Relaxed structures: amorphous W59Cu41

A learned potential made each cell by melting and quenching, and DFT then relaxed it at 0 K.

A cell of the glass, with its volume free (Cu42W60), relaxed in r2SCAN:
102
Lattice="11.3873 0 0 0 11.3873 0 0 0 11.3873" pbc="T T T"
W 3.181 2.917 0.032
W 9.83 0.993 0.072
Cu 10.591 5.141 0.48
Cu 4.907 0.938 0.636
Cu 8.591 3.236 0.878
W 1.732 4.92 1.042
Cu 7.013 6.157 0.955
W 10.649 9.89 1.032
Cu 3.99 10.031 1.026
Cu 11.382 2.857 1.09
Cu 6.474 10.421 1.415
W 2.81 7.519 1.454
Cu 2.872 0.817 1.747
W 5.425 7.974 1.722
W 4.672 5.377 1.778
W 0.116 7.266 1.821
W 8.417 8.354 2.101
W 9.027 5.677 2.339
W 1.816 9.911 2.336
W 6.954 1.688 2.377
Cu 6.891 4.201 2.423
Cu 4.471 2.76 2.472
W 0.281 0.676 2.571
Cu 1.922 2.816 2.577
W 8.763 11.174 2.625
Cu 11.312 4.629 2.924
Cu 4.853 0.002 3.037
W 9.479 2.355 3.254
W 2.537 5.165 3.445
W 10.869 9.471 3.489
W 6.534 9.154 3.859
W 7.006 6.486 3.965
W 4.381 7.122 3.965
W 1.616 7.715 4.075
Cu 5.119 4.519 4.223
W 10.006 7.012 4.187
W 2.401 0.852 4.349
Cu 3.589 9.645 4.289
Cu 5.212 1.809 4.654
Cu 10.45 0.331 4.79
W 0.393 2.752 4.772
W 7.362 3.202 4.795
Cu 3.146 3.175 4.885
Cu 8.904 9.604 4.898
W 7.771 0.559 4.96
W 9.618 4.446 4.987
Cu 1.238 10.175 5.21
W 0.762 5.522 5.42
Cu 5.334 10.98 5.475
W 3.388 5.687 6.03
W 7.938 7.676 6.18
W 5.195 8.343 6.174
W 11.13 8.365 6.185
W 9.338 1.993 6.435
Cu 5.085 3.555 6.493
W 6.073 5.913 6.473
W 0.906 0.971 6.633
W 2.475 8.105 6.568
Cu 3.15 10.726 6.553
Cu 7.334 10.097 6.712
Cu 3.862 1.584 6.817
Cu 2.037 3.431 6.986
W 9.964 6.227 6.96
Cu 6.704 1.81 7.121
Cu 8.184 4.247 7.128
W 10.077 10.57 7.159
W 10.934 3.736 7.572
Cu 5.504 11.167 7.9
W 1.532 5.881 8.072
Cu 4.22 6.778 8.195
Cu 3.97 9.508 8.426
Cu 7.836 6.179 8.512
W 1.406 10.422 8.499
Cu 6.34 4.064 8.586
W 6.289 8.418 8.556
W 8.848 8.584 8.631
W 0.1 8.105 8.737
W 3.814 4.108 8.834
W 8.112 0.073 8.873
W 10.909 1.355 8.89
W 2.352 1.508 8.926
W 8.312 2.548 9.166
Cu 2.522 7.942 9.298
W 10.288 5.7 9.397
W 5.242 1.811 9.464
W 1.33 3.692 9.782
W 10.507 10.283 9.897
W 5.859 6.114 10.04
Cu 5.86 10.467 10.287
Cu 3.459 11.056 10.299
Cu 10.278 3.363 10.382
Cu 8.167 4.899 10.614
Cu 4.477 8.384 10.642
W 3.43 5.85 10.679
Cu 0.928 6.632 10.717
Cu 7.074 8.212 11.035
W 1.411 9.189 11.145
W 1.111 0.555 11.238
W 7.249 1.139 11.193
W 9.79 7.694 11.159
Cu 8.315 10.145 11.223
W 5.721 3.622 11.279

A cell of the glass, with its volume free (Cu40W58), relaxed in r2SCAN:
98
Lattice="11.2317 0 0 0 11.2317 0 0 0 11.2317" pbc="T T T"
Cu 10.35 5.119 0.005
W 5.423 10.068 0.205
Cu 8.283 3.587 0.402
W 2.666 9.536 0.44
W 3.728 3.435 0.725
W 6.279 1.756 0.84
W 2.487 6.307 0.779
Cu 4.79 7.372 0.766
Cu 7.019 8.11 0.897
W 6.057 4.947 0.987
Cu 10.484 3.025 1.19
W 0.032 7.105 1.209
W 1.76 0.642 1.544
Cu 8.674 1.465 1.521
W 8.481 6.097 1.643
W 1.474 4.129 1.775
W 9.358 8.853 1.858
W 7.239 10.542 2.022
W 4.533 0.419 2.232
W 10.498 11.17 2.195
Cu 5.324 8.969 2.625
W 1.087 9.093 2.623
Cu 10.601 4.963 2.839
Cu 3.469 7.613 2.844
W 8.139 3.686 2.898
Cu 3.562 5.101 2.929
W 5.442 3.23 2.978
Cu 0.231 2.3 3.235
Cu 1.427 6.458 3.347
W 5.973 5.997 3.396
Cu 7.206 1.399 3.536
W 2.902 2.275 3.491
Cu 10.412 7.334 3.633
W 7.653 8.094 3.747
W 3.18 10.045 3.826
Cu 0.936 0.086 4.232
Cu 10.342 9.554 4.222
Cu 8.325 10.562 4.293
W 8.689 5.763 4.45
Cu 5.912 10.617 4.393
Cu 9.699 1.236 4.549
W 1.737 4.236 4.698
Cu 5.124 1.618 4.977
Cu 5.136 8.446 4.993
W 10.201 3.664 5.104
W 4.458 4.228 5.263
W 3.251 6.728 5.279
W 7.045 3.652 5.42
W 1.142 8.525 5.429
Cu 3.096 0.607 5.595
Cu 0.765 1.983 5.691
W 0.111 5.986 5.657
W 6.652 6.503 5.871
Cu 9.587 7.813 6.035
W 7.462 0.981 6.063
W 9.908 10.548 6.443
W 7.487 9.244 6.477
W 3.168 9.456 6.532
Cu 2.86 2.717 6.596
Cu 1.11 11.127 6.786
W 8.862 4.769 7.011
W 5.448 10.794 7.036
Cu 9.93 1.975 7.155
Cu 5.274 2.352 7.304
W 0.633 4.121 7.446
W 3.323 5.201 7.464
W 4.943 7.671 7.585
W 1.612 7.146 7.748
W 5.975 4.883 7.895
Cu 3.259 0.679 8.093
Cu 7.669 2.741 8.059
W 7.86 7.112 8.082
W 8.23 0.068 8.272
Cu 1.134 1.836 8.362
W 10.037 8.873 8.492
W 10.484 6.068 8.712
W 1.484 9.562 8.693
Cu 10.694 0.179 8.924
W 3.401 3.121 9.098
W 6.702 9.222 9.246
Cu 4.08 9.993 9.196
W 5.965 0.709 9.402
W 10.291 3.311 9.392
W 8.186 4.979 9.675
W 3.389 7.633 9.719
W 1.6 5.037 9.941
W 5.931 3.343 10.031
Cu 6.212 6.748 10.084
Cu 1.606 0.299 10.167
Cu 8.315 1.741 10.198
Cu 4.263 5.331 10.182
Cu 0.776 7.586 10.16
W 9.058 7.571 10.543
W 3.859 1.063 10.872
Cu 1.321 2.597 10.861
W 8.429 10.43 10.903
Cu 10.577 1.11 11.071
W 11.147 9.792 11.215

A cell of the glass, with its volume free (Cu42W60), relaxed in r2SCAN:
102
Lattice="11.3954 0 0 0 11.3954 0 0 0 11.3954" pbc="T T T"
W 0.501 3.009 0.023
W 2.935 1.792 0.052
Cu 7.88 0.074 0.306
Cu 5.355 0.613 0.362
W 2.852 4.51 0.439
Cu 0.322 5.814 0.395
W 6.442 7.126 0.42
Cu 9.075 6.49 0.544
W 0.704 0.208 0.568
Cu 4.284 8.869 0.615
W 1.264 8.89 0.939
W 7.157 2.523 1.131
W 9.812 3.971 1.201
Cu 5.41 4.631 1.33
Cu 6.569 9.717 1.308
W 10.118 9.327 1.436
W 9.948 1.367 1.501
Cu 4.139 6.692 1.481
W 3.171 11.103 1.496
Cu 1.895 6.699 1.983
W 4.448 2.306 2.19
Cu 0.908 4.359 2.177
Cu 7.765 5.16 2.293
W 7.944 7.759 2.497
W 1.915 2.089 2.664
W 10.557 6.812 2.663
Cu 5.523 11.178 2.743
Cu 7.699 0.739 2.771
Cu 3.06 9.1 2.912
Cu 3.488 4.718 2.999
Cu 5.398 8.641 3.107
W 1.07 10.894 3.156
Cu 5.815 6.265 3.284
Cu 9.705 10.937 3.361
Cu 8.422 3.012 3.468
Cu 10.432 4.401 3.622
Cu 6.063 3.866 3.663
Cu 7.543 10.004 3.763
Cu 10.769 1.778 3.925
Cu 3.623 0.202 3.953
Cu 1.433 5.641 4.01
Cu 3.533 7.082 4.019
W 0.818 8.304 4.03
Cu 5.955 1.492 4.467
W 9.542 8.41 4.458
W 3.715 2.909 4.871
W 8.162 5.555 4.888
Cu 0.977 3.594 5.03
W 1.674 1.196 5.194
W 6.879 7.882 5.2
W 8.415 0.996 5.311
W 5.621 10.227 5.427
W 11.051 10.936 5.45
W 2.566 9.703 5.517
W 4.661 5.259 5.592
W 10.769 6.095 5.568
W 9.817 3.319 5.804
W 7.073 3.407 6.07
W 1.956 6.813 6.099
W 4.107 0.896 6.384
W 8.597 10.055 6.433
W 4.485 7.843 6.502
W 11.341 8.777 6.748
W 8.89 7.368 6.947
Cu 0.012 1.752 7.054
W 6.522 0.889 7.286
Cu 0.714 4.533 7.252
Cu 2.246 2.532 7.367
W 6.285 5.939 7.491
W 4.688 3.445 7.568
W 1.744 11.096 7.56
W 9.141 4.819 7.713
W 8.933 1.664 7.795
W 4.362 10.113 7.82
W 6.789 8.875 7.934
W 3.27 5.75 8.112
Cu 10.54 11.062 8.085
W 2.286 8.389 8.242
W 0.03 6.816 8.362
W 7.11 3.629 8.74
Cu 9.63 8.875 8.83
Cu 10.936 3.19 8.932
Cu 8.169 10.888 9.007
W 4.014 1.117 9.076
Cu 2.93 3.448 9.464
W 7.87 6.699 9.461
W 4.814 7.838 9.454
W 1.055 1.157 9.553
Cu 1.146 4.957 9.693
W 0.584 9.651 9.8
Cu 6.703 1.272 9.859
W 4.987 5.318 10.04
Cu 10.039 5.082 10.162
W 5.943 10.117 10.159
W 3.066 10.319 10.287
W 8.997 2.352 10.618
W 2.427 7.11 10.6
Cu 9.977 11.176 10.561
Cu 5.169 2.959 10.843
Cu 10.735 7.684 10.765
W 8.236 8.864 10.937
W 7.485 4.633 11.129

A cell of the glass, with its volume free (Cu40W58), relaxed in r2SCAN:
98
Lattice="11.2388 0 0 0 11.2388 0 0 0 11.2388" pbc="T T T"
Cu 2.488 8.331 0.124
Cu 6.704 9.527 0.152
W 3.56 1.396 0.438
Cu 11.014 11.017 0.351
Cu 9.918 3.48 0.632
W 6.246 4.676 0.726
Cu 4.168 10.007 0.727
Cu 6.025 0.731 0.848
W 10.578 6.495 0.837
Cu 9.635 8.917 0.879
W 8.608 0.396 1.059
W 3.627 4.168 1.081
W 7.583 7.022 1.344
W 4.487 6.759 1.513
Cu 0.644 8.832 1.643
Cu 0.864 4.271 1.696
W 1.834 11.087 1.918
W 7.86 2.6 2.34
W 10.886 1.788 2.367
W 1.801 6.699 2.411
Cu 5.591 9.008 2.383
Cu 7.943 9.347 2.351
W 8.819 5.168 2.501
Cu 3.001 8.941 2.505
W 2.36 2.277 2.766
W 5.092 2.516 2.834
W 4.27 0.101 2.947
W 10.247 10.525 2.974
W 5.91 5.1 3.199
W 10.048 7.693 3.228
W 7.069 0.271 3.266
W 3.089 4.832 3.663
W 7.071 7.364 3.829
W 0.011 5.565 3.933
Cu 9.816 3.393 4.197
W 4.132 7.452 4.157
W 1.043 0.362 4.334
W 1.118 8.466 4.479
Cu 1.021 3.233 4.614
W 7.175 3.097 4.703
Cu 8.5 9.367 4.678
Cu 3.322 9.932 4.746
W 9.193 0.936 4.787
Cu 5.742 9.663 4.752
Cu 5.515 0.963 5.158
W 8.358 5.45 5.219
W 4.436 3.46 5.441
W 5.357 5.885 5.739
W 1.967 6.143 5.7
W 3.091 1.249 5.77
W 10.088 7.28 5.941
W 10.573 10.145 6.021
W 6.937 7.938 6.4
Cu 7.434 10.499 6.415
W 0.226 1.612 6.47
W 10.965 4.774 6.543
W 9.045 3.058 6.712
W 3.65 8.112 6.666
W 1.883 10.375 6.71
Cu 6.965 1.497 6.865
W 2.215 3.474 6.957
Cu 6.539 4.075 7.013
W 4.804 10.552 7.167
W 0.876 8.135 7.504
W 9.171 0.561 7.82
Cu 4.062 4.98 7.833
W 4.731 2.231 7.948
W 8.103 6.145 7.853
W 9.324 8.83 7.963
Cu 5.407 6.905 8.225
Cu 1.555 5.371 8.457
W 2.562 1.049 8.57
W 0.297 2.796 8.658
Cu 7.532 2.794 8.75
W 6.682 9.243 8.697
W 10.571 6.436 8.8
W 0.207 10.983 8.848
Cu 2.723 9.453 8.914
Cu 2.921 7.125 9.025
Cu 9.444 4.057 9.117
Cu 6.312 4.703 9.33
W 7.054 0.513 9.552
W 4.6 11.069 9.719
W 2.859 3.524 9.763
W 9.013 10.212 10.089
Cu 9.806 1.588 10.221
Cu 8.734 7.644 10.227
Cu 4.637 8.393 10.223
W 0.1 8.582 10.152
Cu 4.323 5.708 10.289
Cu 5.39 2.66 10.449
Cu 6.471 6.921 10.352
Cu 0.267 4.581 10.478
Cu 2.024 10.736 10.702
Cu 8.51 5.296 10.807
Cu 7.754 2.705 11.053
Cu 2 5.994 11.104
W 1.165 2.094 11.199

A cell of the glass, with its volume free (Cu42W60), relaxed in r2SCAN:
102
Lattice="11.4058 0 0 0 11.4058 0 0 0 11.4058" pbc="T T T"
W 3.758 9.933 0.032
W 0.771 3.988 0.247
W 8.142 8.004 0.201
W 2.089 0.7 0.511
Cu 7.456 5.283 0.465
Cu 9.397 3.569 0.576
W 3.794 2.761 0.813
Cu 1.346 9.374 0.763
W 6.747 2.523 0.876
W 0.747 6.706 0.998
W 7.691 10.903 1.227
W 5.717 9.096 1.45
W 10.125 9.308 1.592
W 5.054 0.554 1.659
W 9.575 1.118 1.731
W 5.18 4.796 1.703
W 3.23 7.478 1.712
Cu 9.123 6.416 1.912
Cu 0.385 2.371 2.22
W 2.393 4.419 2.28
W 10.857 4.721 2.418
W 3.103 10.173 2.52
W 0.454 11.171 2.519
W 6.501 6.781 2.562
W 7.838 4.034 2.745
W 2.546 1.498 3.125
Cu 1.016 8.664 3.095
W 8.187 8.65 3.064
W 4.892 2.772 3.458
Cu 6.498 10.486 3.464
W 7.235 1.614 3.636
W 1.144 6.101 3.709
Cu 10.414 7.504 3.711
Cu 4.01 5.872 3.774
Cu 4.806 8.6 3.755
W 9.066 11.111 3.79
Cu 9.797 2.647 3.957
Cu 8.325 6.236 4.304
W 4.672 0.211 4.6
Cu 0.2 1.148 4.649
W 1.12 3.552 4.633
Cu 6.156 4.899 4.63
Cu 2.806 7.921 4.625
Cu 10.259 5.015 4.93
W 2.127 10.567 4.897
Cu 6.667 8.51 5.059
W 10.995 10.003 5.088
Cu 8.145 3.846 5.544
Cu 0.724 7.806 5.657
W 3.002 1.649 5.773
Cu 4.134 4.011 5.776
Cu 2.465 5.603 5.77
Cu 7.011 11.01 5.789
W 6.007 2.153 6.017
W 4.806 6.759 6.11
Cu 9.847 7.201 6.082
Cu 8.711 9.307 6.123
W 9.404 0.569 6.217
W 4.222 9.487 6.312
W 10.617 2.953 6.505
W 7.379 6.557 6.639
Cu 0.368 5.465 6.772
Cu 0.552 0.594 6.958
Cu 1.433 9.739 7.298
W 1.589 3.159 7.431
W 6.171 4.491 7.548
Cu 8.259 2.485 7.601
W 2.495 7.458 7.556
W 6.492 8.964 7.561
W 5.313 0.148 7.682
W 9.317 5.146 7.806
Cu 2.72 0.384 8.031
W 4.259 2.609 8.038
Cu 10.411 10.131 7.954
W 11.295 7.637 8.181
W 3.243 5.067 8.27
Cu 7.904 11.15 8.298
W 4.905 7.03 8.642
W 8.826 8.189 8.644
Cu 10.058 0.963 8.761
W 3.908 9.691 8.894
Cu 6.473 2.013 9.137
W 10.679 3.446 9.22
Cu 1.01 1.256 9.394
W 0.816 5.573 9.458
W 7.275 6.356 9.501
Cu 1.412 10.206 9.742
W 8.088 3.827 9.81
Cu 2.544 3.05 9.956
Cu 4.018 0.924 10.116
W 6.306 9.23 10.127
W 5.388 4.294 10.268
W 2.367 7.769 10.256
Cu 8.907 10.257 10.374
Cu 6.251 0.248 10.628
Cu 8.545 1.344 10.644
W 10.888 8.359 10.606
W 9.853 5.996 10.652
Cu 11.013 1.843 11.196
W 3.1 5.395 11.173
Cu 11.045 10.979 11.219
W 5.383 6.927 11.394
